Relaxed structures: P4/mcc TaTe4(100) on Fm-3m NaCl(110)

3 cells of TaTe4(100) on 6 of NaCl(110), with [001] along [1-1-2]; the film is strained by −1.0% and −2.2% in the plane and +0.5% along its normal. The learned potential PET-MAD placed the film on the substrate, for up to three pairs of terminations. DFT then relaxed up to 6 Å on each side of the interface, with the rest of the substrate held and the rest of the film rigid, and the same atoms of each slab alone.

The interface (60 Cl, 60 Na, 12 Ta and 48 Te atoms), relaxed in r2SCAN+rVV10:
180
Lattice="3.9255 5.5514 0 -15.7018 11.1029 0 0 0 44.8" pbc="T T F"
Cl -5.883 5.551 6.777
Cl -1.958 5.551 6.777
Cl 1.968 5.551 6.777
Cl -13.734 11.103 6.777
Cl -9.809 11.103 6.777
Cl -5.883 11.103 6.777
Na -1.967 2.779 6.977
Na 1.958 2.779 6.977
Na -9.818 8.33 6.977
Na -5.893 8.33 6.977
Na -1.967 8.33 6.977
Na -9.818 13.882 6.977
Na -7.845 5.554 8.696
Na -3.919 5.554 8.696
Na 0.006 5.554 8.696
Na -15.696 11.105 8.696
Na -11.77 11.105 8.696
Na -7.845 11.105 8.696
Cl -3.927 2.776 8.791
Cl -0.001 2.776 8.791
Cl -11.778 8.328 8.791
Cl -7.852 8.328 8.791
Cl -3.927 8.328 8.791
Cl -11.778 13.879 8.791
Cl -5.887 5.551 10.716
Cl -1.962 5.551 10.716
Cl 1.964 5.551 10.716
Cl -13.738 11.103 10.716
Cl -9.813 11.103 10.716
Cl -5.887 11.103 10.716
Na -1.966 2.776 10.764
Na 1.959 2.776 10.764
Na -9.817 8.328 10.764
Na -5.891 8.328 10.764
Na -1.966 8.328 10.764
Na -9.817 13.879 10.764
Na 0 0 12.699
Cl -3.925 2.776 12.699
Cl 0 2.776 12.699
Na -7.851 5.551 12.699
Na -3.926 5.551 12.699
Na 0 5.551 12.699
Cl -11.776 8.327 12.699
Cl -7.851 8.327 12.699
Cl -3.925 8.327 12.699
Na -11.776 11.103 12.699
Na -7.851 11.103 12.699
Cl -11.776 13.879 12.699
Na -1.963 2.776 14.661
Na 1.963 2.776 14.661
Cl -5.888 5.551 14.661
Cl -1.963 5.551 14.661
Cl 1.963 5.551 14.661
Na -9.814 8.327 14.661
Na -5.888 8.327 14.661
Na -1.963 8.327 14.661
Cl -13.739 11.103 14.661
Cl -9.814 11.103 14.661
Cl -5.888 11.103 14.661
Na -9.814 13.879 14.661
Na 0 0 16.624
Cl -3.925 2.776 16.624
Cl 0 2.776 16.624
Na -7.851 5.551 16.624
Na -3.926 5.551 16.624
Na 0 5.551 16.624
Cl -11.776 8.327 16.624
Cl -7.851 8.327 16.624
Cl -3.925 8.327 16.624
Na -11.776 11.103 16.624
Na -7.851 11.103 16.624
Cl -11.776 13.879 16.624
Na -1.963 2.776 18.587
Na 1.963 2.776 18.587
Cl -5.888 5.551 18.587
Cl -1.963 5.551 18.587
Cl 1.963 5.551 18.587
Na -9.814 8.327 18.587
Na -5.888 8.327 18.587
Na -1.963 8.327 18.587
Cl -13.739 11.103 18.587
Cl -9.814 11.103 18.587
Cl -5.888 11.103 18.587
Na -9.814 13.879 18.587
Na -3.905 5.537 20.534
Na -7.839 5.552 20.511
Cl -11.773 8.339 20.525
Cl -7.845 8.318 20.508
Na -11.776 11.133 20.535
Na -7.864 11.089 20.509
Cl -11.785 13.902 20.539
Cl -0.025 2.78 20.594
Na -0.004 5.553 20.572
Na 3.909 5.557 20.571
Cl -3.896 8.314 20.551
Cl 0.007 8.316 20.611
Cl -5.903 11.088 22.424
Cl -5.846 5.523 22.486
Na -9.836 8.326 22.5
Na -5.849 8.318 22.51
Cl -13.717 11.135 22.527
Cl -9.806 11.113 22.512
Na -9.733 13.897 22.52
Na 1.925 2.799 22.581
Cl -1.973 5.544 22.583
Cl 1.899 5.575 22.632
Na -1.977 8.317 22.623
Na -1.975 2.774 22.678
Na -3.948 11.088 24.229
Cl -7.849 8.261 24.259
Na -7.797 11.09 24.323
Cl -11.702 13.952 24.289
Na -3.977 5.649 24.416
Na -15.659 11.108 24.409
Na -11.749 11.141 24.391
Na -0.1 5.467 24.532
Cl -11.716 8.306 24.484
Cl -3.954 8.376 24.501
Cl -0.006 2.726 24.604
Cl -3.973 2.824 24.679
Te -2.308 5.912 27.221
Te -9.643 15.143 27.245
Te -8.41 6.014 27.299
Te -7.527 9.619 27.336
Te -12.786 13.125 27.32
Te -2.873 2.136 27.543
Te -11.774 16.633 28.191
Te -0.089 4.315 28.405
Te -10.634 7.59 28.429
Te -5.297 8.005 28.382
Te -10.501 11.573 28.407
Te -5.476 3.972 28.461
Ta -2.766 4.197 29.495
Ta -0.867 6.899 29.5
Ta -7.95 7.802 29.483
Ta -5.981 10.565 29.52
Ta -13.174 11.377 29.51
Ta -11.217 14.136 29.469
Te -2.017 1.51 30.157
Te 1.721 2.951 30.368
Te -7.173 5.18 30.425
Te -3.556 6.768 30.42
Te -8.719 10.407 30.435
Te -8.51 14.325 30.436
Te -0.974 4.947 31.615
Te -9.697 6.953 31.639
Te -6.185 8.617 31.648
Te -11.44 12.249 31.645
Te -11.078 16.138 31.593
Te -4.516 3.288 31.661
Te -2.874 2.099 33.777
Te -8.108 5.8 33.777
Te -2.578 6.055 33.778
Te -13.342 9.501 33.777
Te -7.812 9.756 33.778
Te -13.046 13.457 33.778
Te -0.215 0.222 34.994
Te -5.449 3.923 34.994
Te -0.003 4.235 34.998
Te -10.683 7.624 34.994
Te -5.237 7.936 34.998
Te -10.471 11.637 34.998
Ta -2.726 4.081 35.896
Ta -0.763 6.859 35.897
Ta -7.96 7.782 35.896
Ta -5.997 10.56 35.897
Ta -13.194 11.482 35.896
Ta -11.231 14.261 35.897
Te -2.018 1.493 37.004
Te 1.793 2.964 37.007
Te -7.252 5.194 37.004
Te -3.441 6.665 37.007
Te -12.486 8.895 37.004
Te -8.675 10.366 37.007
Te -4.236 3.064 38.112
Te -1.215 5.09 38.108
Te -9.47 6.765 38.112
Te -6.449 8.791 38.108
Te -14.703 10.466 38.112
Te -11.683 12.492 38.108

The strained slab of P4/mcc TaTe4(100) alone (12 Ta and 48 Te atoms), relaxed in r2SCAN+rVV10:
60
Lattice="3.9255 5.5514 0 -15.7018 11.1029 0 0 0 24" pbc="T T F"
Te -3.171 2.312 6.579
Te -2.285 5.85 6.579
Te -8.404 6.013 6.579
Te -7.519 9.551 6.579
Te -13.638 9.714 6.579
Te -12.753 13.252 6.579
Te -0.16 0.187 7.681
Te -5.394 3.887 7.682
Te -0.058 4.278 7.681
Te -10.628 7.589 7.681
Te -5.292 7.979 7.681
Te -10.526 11.681 7.681
Ta -2.727 4.08 8.784
Ta -0.765 6.857 8.784
Ta -7.961 7.781 8.784
Ta -5.999 10.559 8.784
Ta -13.195 11.482 8.784
Ta -11.233 14.26 8.784
Te -1.959 1.455 9.69
Te 1.737 3.005 9.689
Te -7.193 5.156 9.69
Te -3.497 6.706 9.689
Te -12.427 8.857 9.69
Te -8.731 10.407 9.689
Te -4.502 3.255 10.916
Te -0.952 4.908 10.916
Te -9.736 6.957 10.916
Te -6.186 8.609 10.915
Te -14.97 10.658 10.916
Te -11.42 12.311 10.916
Te -2.877 2.1 13.048
Te -8.111 5.801 13.048
Te -2.581 6.056 13.049
Te -13.345 9.502 13.048
Te -7.815 9.757 13.049
Te -13.049 13.458 13.049
Te -0.218 0.223 14.265
Te -5.452 3.924 14.265
Te -0.006 4.236 14.27
Te -10.686 7.625 14.265
Te -5.24 7.936 14.27
Te -10.474 11.637 14.27
Ta -2.729 4.081 15.167
Ta -0.767 6.859 15.169
Ta -7.963 7.782 15.167
Ta -6 10.56 15.169
Ta -13.197 11.483 15.167
Ta -11.234 14.261 15.169
Te -2.021 1.493 16.275
Te 1.79 2.965 16.278
Te -7.255 5.194 16.275
Te -3.444 6.666 16.278
Te -12.489 8.895 16.275
Te -8.678 10.367 16.278
Te -4.239 3.065 17.384
Te -1.218 5.09 17.379
Te -9.473 6.766 17.384
Te -6.452 8.791 17.379
Te -14.707 10.467 17.384
Te -11.686 12.492 17.379
